Relaxed structures from a DFT study of the gas-phase ligand exchange NbF5 + BH3 → NbHF4 + BH2F

They can include metastable forms and fragments. Learned potentials proposed many of the starting structures.

An intermediate (1 B, 5 F, 3 H and 1 Nb atoms, singlet), relaxed in ωB97X-D3(BJ):
10
pbc="F F F"
Nb 0.28 0.935 -0.415
F -0.415 1.538 1.188
F 1.005 -0.752 0.582
F 2.037 1.436 -0.309
F 0.229 -0.058 -1.974
F -0.463 2.368 -1.29
B -0.384 -1.364 0.611
H -1.052 -0.412 -0.006
H -0.432 -2.312 -0.117
H -0.805 -1.379 1.729
